Relaxed structures from a DFT study of an adatom of Ta on free-standing monolayer 2H-WSe2

They can include metastable forms and reference structures, such as a clean host or a free molecule. Learned potentials proposed many of the starting structures, and made any amorphous part.

A slab (Se72TaW36, charge +2, net moment 1 μB), relaxed in r2SCAN+rVV10:
109
Lattice="19.7951 0 0 -9.8975 17.143 0 0 0 19" pbc="T T F"
Se 6.59 1.905 7.043
Se 9.9 1.917 7.05
Se 13.176 1.885 7.046
Se 4.94 4.763 7.043
Se 8.248 4.763 7.035
Se 11.547 4.76 7.046
Se 14.87 4.802 7.049
Se 3.295 7.611 7.043
Se 6.595 7.617 7.036
Se 9.899 7.623 7.041
Se -4.948 10.477 7.049
Se 1.646 10.469 7.043
Se 4.949 10.476 7.035
Se 8.252 10.476 7.041
Se 11.546 10.476 7.048
Se -6.598 13.334 7.049
Se -3.3 13.333 7.048
Se 0.004 13.335 7.044
Se 3.311 13.329 7.05
Se 6.597 13.334 7.046
Se -1.647 16.193 7.044
Se 4.921 16.182 7.046
Se 8.294 16.191 7.049
Se 3.283 1.899 7.057
Se 16.511 1.914 7.098
Se 1.629 4.75 7.066
Se -3.295 7.609 7.07
Se -0.013 7.608 7.057
Se 13.2 7.62 7.057
Se -1.649 10.47 7.053
Se 9.9 13.336 7.057
Se -8.255 16.199 7.07
Se -4.954 16.194 7.053
Se 1.648 16.189 7.052
Se -0.094 1.94 7.201
Se -1.666 4.663 7.201
W 3.298 -0.001 8.731
W 6.602 0.001 8.712
W 9.898 0.005 8.716
W 4.943 2.86 8.714
W 8.239 2.864 8.709
W 11.545 2.873 8.719
W 14.814 2.862 8.683
W 3.293 5.711 8.718
W 6.6 5.712 8.704
W 9.892 5.718 8.709
W 13.193 5.706 8.72
W -4.948 8.58 8.725
W -1.651 8.572 8.731
W 1.65 8.565 8.714
W 4.948 8.575 8.704
W 8.243 8.569 8.704
W 11.546 8.571 8.715
W -6.6 11.428 8.715
W -3.297 11.428 8.716
W 0.002 11.432 8.712
W 3.301 11.417 8.709
W 6.599 11.421 8.709
W 9.897 11.428 8.715
W -8.24 14.283 8.725
W -4.948 14.288 8.716
W -1.647 14.288 8.711
W 1.655 14.284 8.716
W 4.961 14.276 8.719
W 8.239 14.287 8.72
W 3.278 17.131 8.732
W 6.586 17.113 8.683
W 1.679 2.864 8.751
W 0.02 5.736 8.75
W 16.481 5.734 8.768
W 9.907 17.121 8.768
W 18.015 2.782 8.968
Se 0.091 1.867 10.441
Se 3.328 1.899 10.405
Se 6.596 1.907 10.377
Se 9.879 1.914 10.377
Se 14.84 4.747 10.401
Se 1.665 4.771 10.415
Se 4.954 4.767 10.378
Se 8.243 4.766 10.377
Se 11.531 4.78 10.386
Se -1.637 4.86 10.441
Se 0.009 7.648 10.405
Se 3.307 7.621 10.378
Se 6.595 7.617 10.371
Se 9.89 7.623 10.376
Se 13.194 7.618 10.385
Se -3.309 7.651 10.413
Se -4.951 10.487 10.387
Se -1.646 10.487 10.386
Se 1.65 10.473 10.377
Se 4.95 10.47 10.377
Se 8.248 10.468 10.376
Se 11.545 10.475 10.382
Se -6.59 13.327 10.387
Se -3.296 13.335 10.38
Se 0 13.333 10.38
Se 3.298 13.312 10.377
Se 6.606 13.31 10.386
Se 9.895 13.332 10.385
Se -8.225 16.166 10.413
Se -4.938 16.189 10.386
Se -1.65 16.191 10.38
Se 1.625 16.176 10.393
Se 8.233 16.193 10.401
Se 13.13 1.878 10.466
Se 4.892 16.145 10.465
Ta 15.667 1.425 10.717
Se 17.359 2.404 11.965

A slab (Se72TaW36, charge +1), relaxed in r2SCAN+rVV10:
109
Lattice="19.7951 0 0 -9.8975 17.143 0 0 0 19" pbc="T T F"
Se 8.356 16.128 7.438
Se 4.995 4.741 7.544
Se 1.682 4.752 7.508
Se -3.327 7.625 7.546
Se -0.008 7.643 7.475
Se 3.328 7.603 7.494
Se 6.64 7.589 7.544
Se -1.682 10.495 7.515
Se 1.625 10.471 7.475
Se 4.973 10.453 7.508
Se -0.019 13.354 7.546
Se 3.314 1.902 7.567
Se 6.643 1.902 7.597
Se -0.03 1.951 7.587
Se 16.505 2.062 7.552
Se 8.302 4.731 7.609
Se -1.645 4.787 7.584
Se 9.922 7.581 7.597
Se 13.188 7.598 7.603
Se -4.981 10.487 7.558
Se 8.258 10.465 7.567
Se 11.532 10.473 7.582
Se 3.28 13.317 7.584
Se 6.544 13.336 7.587
Se 9.869 13.332 7.583
Se -6.628 13.351 7.575
Se -3.324 13.356 7.557
Se 4.817 16.104 7.552
Se -8.261 16.216 7.583
Se -4.954 16.205 7.582
Se -1.636 16.209 7.604
Se 9.981 1.906 7.668
Se 11.587 4.689 7.668
Se 14.845 4.735 7.66
Se 1.672 16.205 7.66
Se 13.304 1.843 7.84
W 16.474 0.013 8.879
W 1.654 8.569 9.14
W 3.289 0.012 9.246
W 19.757 0.048 9.222
W 1.664 2.88 9.217
W 4.967 2.858 9.233
W 3.324 5.711 9.177
W 6.621 5.701 9.23
W 0.058 5.772 9.16
W -4.95 8.591 9.234
W -1.649 8.587 9.174
W 4.964 8.551 9.177
W 8.256 8.555 9.233
W 3.279 11.35 9.16
W -3.318 11.44 9.206
W -0.013 11.42 9.174
W 6.586 11.404 9.217
W 9.883 11.431 9.246
W 13.177 11.442 9.237
W -4.97 14.296 9.237
W -1.667 14.277 9.234
W 8.187 14.294 9.221
W 11.515 14.304 9.241
W 6.593 0.001 9.26
W 8.278 2.843 9.294
W -1.652 2.923 9.309
W 9.925 5.695 9.294
W 13.202 5.718 9.306
W -3.287 5.765 9.258
W 11.544 8.576 9.26
W 1.612 14.25 9.258
W 4.891 14.254 9.308
W -0.001 17.137 9.306
W 11.59 2.833 9.385
W 15.008 2.914 9.444
W 3.33 16.974 9.444
Se 3.298 7.62 10.825
Se 0.028 7.662 10.828
Se 1.626 10.431 10.828
Se -1.653 10.478 10.847
Se 8.059 16.299 10.807
Se 0.035 1.937 10.905
Se 3.303 1.925 10.896
Se 6.589 1.903 10.927
Se 1.678 4.799 10.854
Se 4.949 4.772 10.88
Se 8.245 4.764 10.937
Se -1.533 4.928 10.867
Se 6.59 7.613 10.88
Se 9.895 7.628 10.927
Se -3.271 7.683 10.891
Se 13.205 7.663 10.93
Se 4.931 10.433 10.854
Se -4.953 10.5 10.892
Se 8.233 10.463 10.896
Se 11.535 10.495 10.914
Se 3.214 13.15 10.867
Se -6.626 13.349 10.903
Se -3.322 13.326 10.892
Se -0.042 13.277 10.891
Se 6.588 13.287 10.905
Se 9.85 13.361 10.896
Se -8.296 16.218 10.896
Se -4.971 16.192 10.914
Se -1.683 16.162 10.93
Se 9.895 1.883 10.999
Se 11.565 4.775 10.999
Se 14.872 4.886 10.995
Se 1.555 16.106 10.995
Ta 15.6 0.518 11.095
Se 13.291 1.85 11.126
Se 16.763 2.579 11.562
Se 4.499 15.623 11.56

A slab (Se72TaW36, charge +1, net moment 4 μB), relaxed in r2SCAN+rVV10:
109
Lattice="19.7951 0 0 -9.8975 17.143 0 0 0 19" pbc="T T F"
Se 3.305 1.906 6.934
Se 6.6 1.907 6.927
Se 9.9 1.906 6.921
Se 13.199 1.907 6.928
Se 16.494 1.908 6.934
Se -1.652 4.753 6.94
Se 1.652 4.752 6.94
Se 4.95 4.76 6.927
Se 8.249 4.762 6.919
Se 11.548 4.763 6.919
Se 14.845 4.762 6.927
Se -3.3 7.618 6.924
Se -0.001 7.61 6.93
Se 3.299 7.616 6.924
Se 6.598 7.618 6.921
Se 9.897 7.618 6.919
Se 13.196 7.62 6.921
Se -4.951 10.478 6.924
Se -1.651 10.476 6.924
Se 1.65 10.476 6.924
Se 4.949 10.476 6.925
Se 8.248 10.474 6.927
Se 11.544 10.475 6.927
Se -6.607 13.335 6.94
Se -3.305 13.338 6.931
Se 0.001 13.335 6.924
Se 3.307 13.338 6.931
Se 6.607 13.334 6.94
Se 9.897 13.327 6.934
Se -4.953 16.198 6.939
Se -1.648 16.193 6.925
Se 1.653 16.193 6.925
Se 4.957 16.198 6.941
Se 0.002 1.897 6.967
Se -8.253 16.193 6.967
Se 8.255 16.193 6.967
W 0.001 -0.001 8.627
W 3.311 0.025 8.613
W 6.606 0.004 8.595
W 9.9 0.002 8.589
W 13.193 0.004 8.596
W 16.488 0.026 8.614
W 1.678 2.852 8.614
W 4.956 2.86 8.6
W 8.253 2.86 8.588
W 11.547 2.861 8.588
W 14.842 2.861 8.6
W 18.12 2.853 8.614
W 0 5.707 8.603
W 3.305 5.716 8.595
W 6.602 5.714 8.588
W 9.898 5.714 8.585
W 13.193 5.716 8.588
W 16.49 5.718 8.595
W -4.951 8.572 8.589
W -1.651 8.571 8.591
W 1.65 8.57 8.591
W 4.949 8.57 8.589
W 8.248 8.567 8.588
W 11.545 8.568 8.588
W -3.301 11.429 8.591
W 0 11.429 8.589
W 3.3 11.428 8.591
W 6.598 11.421 8.596
W 9.896 11.42 8.6
W 13.195 11.422 8.596
W -4.954 14.289 8.603
W -1.649 14.288 8.591
W 1.651 14.289 8.591
W 4.955 14.289 8.603
W 8.265 14.263 8.613
W 11.531 14.263 8.613
Se 0.002 1.946 10.293
Se 3.326 1.918 10.288
Se 6.613 1.91 10.261
Se 9.9 1.908 10.254
Se 13.187 1.91 10.261
Se 16.473 1.92 10.288
Se -1.661 4.775 10.267
Se 1.661 4.774 10.267
Se 4.959 4.769 10.261
Se 8.252 4.764 10.254
Se 11.545 4.765 10.254
Se 14.837 4.771 10.261
Se -3.303 7.625 10.258
Se -0.001 7.622 10.259
Se 3.301 7.623 10.258
Se 6.599 7.617 10.254
Se 9.897 7.615 10.254
Se 13.195 7.619 10.254
Se -4.946 10.472 10.258
Se -1.649 10.477 10.255
Se 1.648 10.476 10.255
Se 4.945 10.471 10.258
Se 8.244 10.462 10.261
Se 11.548 10.463 10.261
Se -6.592 13.316 10.267
Se -3.296 13.333 10.258
Se 0.001 13.333 10.256
Se 3.297 13.333 10.259
Se 6.592 13.316 10.268
Se 9.898 13.304 10.288
Se -8.211 16.168 10.292
Se -4.93 16.194 10.268
Se -1.642 16.192 10.258
Se 1.646 16.192 10.258
Se 4.934 16.194 10.267
Se 8.214 16.169 10.291
Ta 9.897 17.14 12.081

A slab (Se72TaW36, net moment 1 μB), relaxed in r2SCAN+rVV10:
109
Lattice="19.7951 0 0 -9.8975 17.143 0 0 0 19" pbc="T T F"
Se 8.401 16.094 7.422
Se 1.682 4.756 7.545
Se -0.008 7.645 7.515
Se 3.328 7.605 7.534
Se -1.684 10.494 7.55
Se 1.625 10.474 7.516
Se 3.319 1.904 7.596
Se 6.648 1.903 7.635
Se -0.031 1.958 7.617
Se 16.503 2.079 7.607
Se 4.998 4.743 7.583
Se -1.648 4.795 7.629
Se -3.327 7.628 7.586
Se 6.64 7.589 7.585
Se 9.923 7.577 7.638
Se 13.186 7.598 7.645
Se -4.98 10.484 7.592
Se 4.971 10.457 7.55
Se 8.257 10.461 7.602
Se 11.534 10.468 7.614
Se -6.622 13.345 7.6
Se 3.271 13.323 7.629
Se 6.536 13.337 7.62
Se 9.878 13.317 7.608
Se -3.324 13.353 7.59
Se -0.023 13.351 7.588
Se 4.818 16.122 7.638
Se -8.244 16.213 7.602
Se -4.948 16.203 7.61
Se -1.639 16.208 7.644
Se 9.989 1.903 7.723
Se 8.306 4.729 7.654
Se 11.592 4.681 7.721
Se 14.841 4.743 7.709
Se 1.655 16.2 7.701
Se 13.33 1.827 7.929
W 16.567 0 8.883
W 19.761 0.034 9.229
W 1.669 2.878 9.246
W 3.324 5.712 9.214
W 0.059 5.776 9.2
W -1.65 8.593 9.212
W 1.654 8.571 9.179
W 4.964 8.553 9.217
W -3.32 11.439 9.241
W -0.02 11.416 9.212
W 3.275 11.354 9.202
W 8.199 14.297 9.236
W 3.298 0.011 9.271
W 6.587 -0.002 9.295
W 8.278 2.84 9.337
W 4.968 2.857 9.267
W 6.622 5.702 9.271
W 9.927 5.694 9.338
W -3.291 5.779 9.305
W -4.951 8.595 9.273
W 8.257 8.556 9.271
W 11.544 8.579 9.298
W 6.59 11.407 9.253
W 9.887 11.423 9.276
W 13.178 11.442 9.268
W -4.971 14.294 9.267
W -1.675 14.273 9.272
W 1.593 14.25 9.308
W 11.523 14.3 9.261
W 11.598 2.829 9.44
W -1.646 2.935 9.353
W 13.201 5.729 9.354
W 4.887 14.24 9.353
W -0.013 17.125 9.356
W 15.021 2.958 9.527
W 3.253 16.937 9.529
Se 8.081 16.293 10.835
Se 0.038 1.925 10.928
Se 3.303 1.921 10.926
Se 1.678 4.794 10.888
Se 4.949 4.771 10.916
Se -1.53 4.937 10.91
Se 3.298 7.62 10.863
Se 6.59 7.615 10.918
Se -3.27 7.696 10.933
Se 0.028 7.665 10.865
Se 1.624 10.432 10.866
Se 4.934 10.438 10.89
Se -4.956 10.504 10.926
Se -1.658 10.479 10.886
Se 8.235 10.466 10.931
Se 11.537 10.499 10.949
Se 3.208 13.149 10.914
Se -3.33 13.323 10.926
Se -0.057 13.266 10.932
Se 6.598 13.296 10.936
Se -6.628 13.35 10.931
Se 9.854 13.361 10.915
Se -8.294 16.217 10.911
Se -4.976 16.188 10.945
Se 6.586 1.9 10.963
Se 9.893 1.88 11.044
Se 8.245 4.763 10.978
Se 11.566 4.776 11.047
Se 9.895 7.63 10.966
Se 13.202 7.675 10.972
Se -1.703 16.156 10.97
Ta 15.636 0.515 11.057
Se 14.868 4.927 11.059
Se 1.494 16.08 11.074
Se 13.297 1.836 11.171
Se 4.461 15.656 11.536
Se 16.741 2.611 11.578

A slab (Se72TaW36, net moment 5 μB), relaxed in r2SCAN+rVV10:
109
Lattice="19.7951 0 0 -9.8975 17.143 0 0 0 19" pbc="T T F"
Se 3.298 1.904 7.04
Se 6.595 1.905 7.025
Se 9.898 1.904 7.017
Se 13.201 1.905 7.025
Se 16.498 1.904 7.04
Se -1.649 4.753 7.037
Se 1.65 4.753 7.037
Se 4.948 4.759 7.025
Se 8.248 4.761 7.016
Se 11.548 4.761 7.016
Se 14.848 4.758 7.025
Se -3.298 7.617 7.021
Se 0.001 7.611 7.028
Se 3.299 7.617 7.021
Se 6.599 7.619 7.017
Se 9.898 7.62 7.016
Se 13.198 7.619 7.017
Se -4.949 10.477 7.021
Se -1.65 10.476 7.02
Se 1.65 10.476 7.02
Se 4.95 10.477 7.02
Se 8.251 10.479 7.025
Se 11.546 10.479 7.025
Se -6.605 13.338 7.037
Se -3.305 13.337 7.027
Se 0 13.334 7.02
Se 3.306 13.337 7.027
Se 6.606 13.338 7.036
Se 9.898 13.335 7.041
Se -4.956 16.194 7.037
Se -1.651 16.19 7.02
Se 1.651 16.19 7.02
Se 4.956 16.194 7.036
Se 0.001 1.882 7.1
Se -8.267 16.202 7.099
Se 8.267 16.201 7.099
W 3.318 0.017 8.717
W 6.605 0.001 8.691
W 9.898 0 8.684
W 13.191 0 8.691
W 16.477 0.016 8.716
W 1.674 2.864 8.717
W 4.953 2.859 8.698
W 8.25 2.858 8.683
W 11.545 2.858 8.683
W 14.843 2.859 8.698
W 18.123 2.864 8.717
W -3.302 5.719 8.692
W 0 5.712 8.701
W 3.303 5.719 8.692
W 6.601 5.715 8.684
W 9.898 5.714 8.68
W 13.195 5.715 8.683
W -4.948 8.571 8.684
W -1.65 8.572 8.687
W 1.651 8.572 8.687
W 4.95 8.571 8.684
W 8.249 8.569 8.684
W 11.548 8.569 8.684
W -6.595 11.423 8.692
W -3.298 11.427 8.687
W 0.001 11.428 8.684
W 3.299 11.427 8.686
W 6.596 11.423 8.691
W 9.898 11.424 8.698
W -4.95 14.287 8.701
W -1.648 14.286 8.686
W 1.649 14.286 8.686
W 4.951 14.287 8.7
W 8.253 14.262 8.717
W 11.543 14.262 8.717
W 0 0 8.786
Se 9.898 1.906 10.348
Se 8.251 4.763 10.347
Se 11.545 4.763 10.347
Se 6.6 7.619 10.349
Se 9.898 7.616 10.347
Se 13.196 7.618 10.349
Se 3.32 1.916 10.388
Se 6.61 1.908 10.356
Se 13.186 1.908 10.355
Se 16.476 1.916 10.388
Se -1.661 4.784 10.37
Se 1.662 4.784 10.37
Se 4.957 4.77 10.356
Se 14.839 4.769 10.356
Se -3.301 7.625 10.353
Se 0.001 7.625 10.355
Se 3.302 7.625 10.353
Se -4.944 10.471 10.353
Se -1.648 10.477 10.351
Se 1.649 10.477 10.351
Se 4.945 10.471 10.353
Se 8.246 10.465 10.356
Se 11.55 10.465 10.356
Se -6.584 13.311 10.37
Se -3.293 13.33 10.354
Se 0 13.332 10.351
Se 3.294 13.33 10.354
Se 6.585 13.312 10.37
Se 9.898 13.31 10.388
Se 8.162 16.141 10.45
Se -4.923 16.19 10.37
Se -1.642 16.189 10.353
Se 1.643 16.189 10.353
Se 4.923 16.19 10.369
Se 0 2.007 10.455
Se -8.16 16.14 10.453
Ta 0.001 0.001 11.984

A slab (Se72TaW36, charge +1), relaxed in HSE06:
109
Lattice="19.7233 0 0 -9.8616 17.0809 0 0 0 19" pbc="T T F"
Se 8.325 16.07 7.45
Se 1.677 4.733 7.51
Se 4.979 4.723 7.544
Se -3.314 7.597 7.546
Se -0.007 7.614 7.475
Se 3.317 7.574 7.495
Se 6.617 7.561 7.544
Se 1.621 10.433 7.475
Se 4.958 10.415 7.51
Se -1.675 10.457 7.514
Se -0.018 13.306 7.546
Se -0.029 1.943 7.592
Se 3.303 1.894 7.569
Se 6.621 1.895 7.598
Se 16.444 2.06 7.565
Se 8.274 4.712 7.61
Se -1.64 4.767 7.588
Se 9.888 7.553 7.597
Se 13.14 7.569 7.605
Se -4.963 10.448 7.557
Se 8.229 10.426 7.569
Se 11.49 10.435 7.583
Se -6.605 13.303 7.576
Se -3.312 13.308 7.557
Se 3.269 13.27 7.588
Se 6.521 13.288 7.592
Se 9.833 13.285 7.587
Se 4.794 16.043 7.564
Se -4.936 16.147 7.583
Se -8.232 16.157 7.587
Se -1.628 16.15 7.605
Se 9.947 1.899 7.671
Se 11.547 4.669 7.671
Se 14.793 4.714 7.666
Se 1.67 16.147 7.666
Se 13.258 1.835 7.846
W 16.41 0.015 8.891
W 1.648 8.538 9.136
W 3.279 0.011 9.244
W 19.689 0.05 9.225
W 4.951 2.847 9.23
W 1.659 2.869 9.217
W 3.314 5.69 9.174
W 6.598 5.68 9.227
W 0.058 5.75 9.158
W 4.948 8.52 9.174
W 8.227 8.523 9.23
W -4.931 8.56 9.231
W -1.642 8.556 9.17
W 3.268 11.308 9.158
W -3.306 11.398 9.202
W -0.013 11.378 9.17
W 6.563 11.362 9.217
W 9.848 11.389 9.244
W 13.13 11.4 9.234
W -4.951 14.244 9.234
W -1.66 14.224 9.231
W 8.158 14.238 9.225
W 11.474 14.252 9.241
W 6.569 0 9.257
W 8.249 2.831 9.291
W -1.639 2.914 9.312
W -3.274 5.747 9.258
W 9.89 5.674 9.291
W 13.155 5.697 9.306
W 11.503 8.545 9.257
W 1.604 14.196 9.258
W 4.875 14.197 9.312
W 0 17.073 9.306
W 11.549 2.821 9.386
W 14.949 2.907 9.448
W 3.314 16.915 9.448
Se 1.674 4.784 10.849
Se 0.029 7.634 10.821
Se 3.287 7.592 10.818
Se -1.646 10.44 10.84
Se 1.621 10.392 10.821
Se 4.912 10.393 10.849
Se 8.035 16.237 10.806
Se 0.04 1.93 10.905
Se 3.294 1.918 10.891
Se 6.566 1.895 10.921
Se 8.215 4.746 10.931
Se 4.933 4.755 10.874
Se -1.525 4.914 10.864
Se 6.567 7.585 10.874
Se 9.86 7.6 10.92
Se 13.158 7.637 10.924
Se -3.258 7.659 10.886
Se 8.204 10.422 10.891
Se -4.934 10.462 10.885
Se 11.495 10.456 10.908
Se 3.2 13.098 10.864
Se -0.044 13.226 10.886
Se 6.566 13.234 10.904
Se -6.6 13.3 10.897
Se -3.309 13.276 10.885
Se 9.817 13.309 10.893
Se -4.951 16.132 10.908
Se -1.678 16.101 10.924
Se -8.261 16.158 10.893
Se 9.857 1.875 10.995
Se 11.523 4.76 10.995
Se 14.819 4.876 10.994
Se 1.544 16.043 10.994
Ta 15.552 0.51 11.111
Se 13.238 1.846 11.122
Se 16.698 2.585 11.549
Se 4.467 15.56 11.55

A slab (Se72TaW36, charge -1), relaxed in r2SCAN+rVV10:
109
Lattice="19.7951 0 0 -9.8975 17.143 0 0 0 19" pbc="T T F"
Se 9.898 1.911 7.444
Se 8.244 4.753 7.428
Se 11.552 4.753 7.428
Se -3.285 7.599 7.418
Se 3.286 7.599 7.418
Se 6.594 7.607 7.4
Se 9.898 7.611 7.391
Se 13.203 7.607 7.4
Se -4.924 10.464 7.382
Se -1.64 10.469 7.403
Se 1.641 10.469 7.403
Se 4.925 10.464 7.381
Se 8.249 10.485 7.385
Se 11.548 10.484 7.385
Se -6.561 13.325 7.412
Se -3.289 13.347 7.423
Se 0.001 13.341 7.413
Se 3.291 13.347 7.423
Se 6.563 13.326 7.412
Se 9.899 13.372 7.435
Se -1.647 16.205 7.446
Se 1.648 16.205 7.446
Se 6.581 1.914 7.482
Se 13.215 1.915 7.482
Se 4.941 4.739 7.471
Se 14.855 4.74 7.471
Se 0.001 7.581 7.454
Se -8.114 16.215 7.499
Se -4.923 16.213 7.48
Se 4.925 16.214 7.479
Se 8.116 16.216 7.5
Se 3.26 1.921 7.602
Se 16.535 1.922 7.602
Se -1.631 4.699 7.557
Se 1.632 4.698 7.558
Se 0 1.679 7.966
W 8.249 8.577 9.049
W 11.548 8.577 9.049
W -6.569 11.396 9.05
W 6.57 11.397 9.049
W 9.898 0.007 9.11
W 8.259 2.866 9.114
W 11.537 2.866 9.114
W -3.314 5.747 9.131
W 3.315 5.747 9.131
W 6.608 5.724 9.094
W 9.898 5.72 9.077
W 13.188 5.725 9.094
W -4.943 8.574 9.06
W -1.65 8.582 9.086
W 1.652 8.582 9.086
W 4.944 8.574 9.06
W -3.288 11.421 9.064
W 0.001 11.43 9.07
W 3.29 11.421 9.064
W 9.898 11.429 9.059
W -8.178 14.253 9.096
W -4.925 14.277 9.111
W -1.635 14.283 9.092
W 1.637 14.283 9.092
W 4.927 14.278 9.111
W 8.181 14.253 9.096
W -3.27 17.14 9.141
W 3.272 17.14 9.141
W 3.429 0.014 9.231
W 16.366 0.015 9.231
W 4.968 2.872 9.185
W 14.828 2.873 9.185
W 0 5.737 9.19
W 9.899 16.552 9.236
W 1.713 2.923 9.337
W 18.082 2.924 9.337
Se 6.609 7.646 10.729
Se 9.898 7.639 10.72
Se 13.187 7.646 10.729
Se -4.935 10.465 10.728
Se -1.647 10.488 10.739
Se 1.649 10.488 10.739
Se 4.937 10.465 10.728
Se 8.246 10.474 10.711
Se 11.55 10.474 10.711
Se -6.559 13.252 10.749
Se 6.561 13.253 10.749
Se 6.647 1.912 10.81
Se 9.898 1.911 10.779
Se 13.149 1.913 10.81
Se 4.985 4.814 10.8
Se 8.262 4.786 10.759
Se 11.534 4.786 10.759
Se 14.811 4.814 10.8
Se -3.317 7.672 10.757
Se 0.001 7.686 10.782
Se 3.318 7.671 10.757
Se -3.275 13.306 10.751
Se 0.001 13.318 10.754
Se 3.277 13.306 10.751
Se 9.899 13.304 10.757
Se -4.83 16.141 10.845
Se 4.831 16.142 10.845
Se -1.617 16.173 10.78
Se 1.619 16.173 10.78
Se 3.384 1.922 10.919
Se 16.411 1.923 10.919
Se -1.72 4.927 10.876
Se 1.721 4.926 10.876
Se -7.951 16.026 10.995
Se 7.953 16.028 10.995
Se -0.001 2.557 11.336
Ta 0.001 0.213 11.619

A slab (Se72TaW36, charge -1, net moment 6 μB), relaxed in r2SCAN+rVV10:
109
Lattice="19.7951 0 0 -9.8975 17.143 0 0 0 19" pbc="T T F"
Se 6.594 1.904 7.05
Se 9.9 1.904 7.039
Se 13.206 1.903 7.05
Se 8.247 4.761 7.038
Se 11.55 4.761 7.037
Se 14.851 4.756 7.049
Se -3.298 7.617 7.042
Se -0.001 7.609 7.048
Se 3.296 7.615 7.043
Se 6.597 7.619 7.039
Se 9.897 7.622 7.038
Se 13.197 7.621 7.038
Se -4.951 10.48 7.042
Se -1.651 10.476 7.04
Se 1.649 10.475 7.04
Se 4.948 10.479 7.043
Se 8.249 10.483 7.05
Se 11.543 10.484 7.049
Se -3.306 13.338 7.049
Se 0.001 13.333 7.04
Se 3.307 13.338 7.049
Se -1.651 16.19 7.043
Se 1.655 16.19 7.042
Se 0.002 1.872 7.147
Se 3.297 1.901 7.072
Se 16.502 1.901 7.072
Se -1.646 4.747 7.066
Se 1.647 4.747 7.066
Se 4.945 4.755 7.05
Se -6.608 13.344 7.066
Se 6.608 13.343 7.066
Se 9.897 13.339 7.072
Se -8.274 16.206 7.148
Se -4.96 16.195 7.066
Se 4.964 16.195 7.066
Se 8.277 16.206 7.148
W 6.607 -0.001 8.715
W 9.9 -0.001 8.704
W 4.954 2.858 8.725
W 8.253 2.858 8.705
W 11.547 2.858 8.704
W 14.846 2.859 8.724
W -3.301 5.72 8.714
W 0 5.715 8.728
W 3.301 5.719 8.715
W 6.6 5.716 8.705
W 9.899 5.715 8.7
W 13.196 5.717 8.704
W -4.949 8.573 8.703
W -1.65 8.573 8.707
W 1.648 8.572 8.707
W 4.947 8.571 8.704
W 8.246 8.569 8.704
W 11.547 8.571 8.704
W -6.595 11.425 8.715
W -3.298 11.429 8.707
W -0.001 11.428 8.704
W 3.296 11.428 8.707
W 6.593 11.424 8.715
W 9.896 11.425 8.724
W -4.947 14.285 8.728
W -1.647 14.284 8.707
W 1.649 14.285 8.707
W 4.947 14.286 8.728
W 3.295 17.141 8.715
W 0.002 0 8.836
W 3.323 0.018 8.754
W 16.475 0.018 8.753
W 1.678 2.867 8.753
W 18.12 2.866 8.754
W 8.252 14.257 8.754
W 11.543 14.256 8.753
Se 3.324 1.918 10.422
Se 6.613 1.908 10.379
Se 9.9 1.905 10.368
Se 13.187 1.907 10.378
Se 16.475 1.917 10.422
Se -1.662 4.79 10.398
Se 1.661 4.789 10.399
Se 4.958 4.77 10.379
Se 8.252 4.764 10.366
Se 11.546 4.764 10.366
Se 14.838 4.771 10.378
Se -3.302 7.627 10.373
Se -0.001 7.628 10.377
Se 3.3 7.626 10.374
Se 6.598 7.619 10.368
Se 9.897 7.617 10.366
Se 13.196 7.62 10.368
Se -4.944 10.471 10.373
Se -1.649 10.477 10.37
Se 1.646 10.476 10.37
Se 4.941 10.47 10.373
Se 8.242 10.464 10.379
Se 11.549 10.465 10.379
Se -6.579 13.309 10.399
Se -3.29 13.328 10.377
Se 0.001 13.331 10.37
Se 3.29 13.328 10.378
Se 6.579 13.309 10.4
Se 9.897 13.308 10.422
Se -4.915 16.187 10.399
Se -1.639 16.188 10.374
Se 1.643 16.188 10.374
Se 4.92 16.187 10.399
Se 0.002 2.04 10.527
Se -8.131 16.124 10.524
Se 8.133 16.124 10.526
Ta 0.002 0.001 11.963
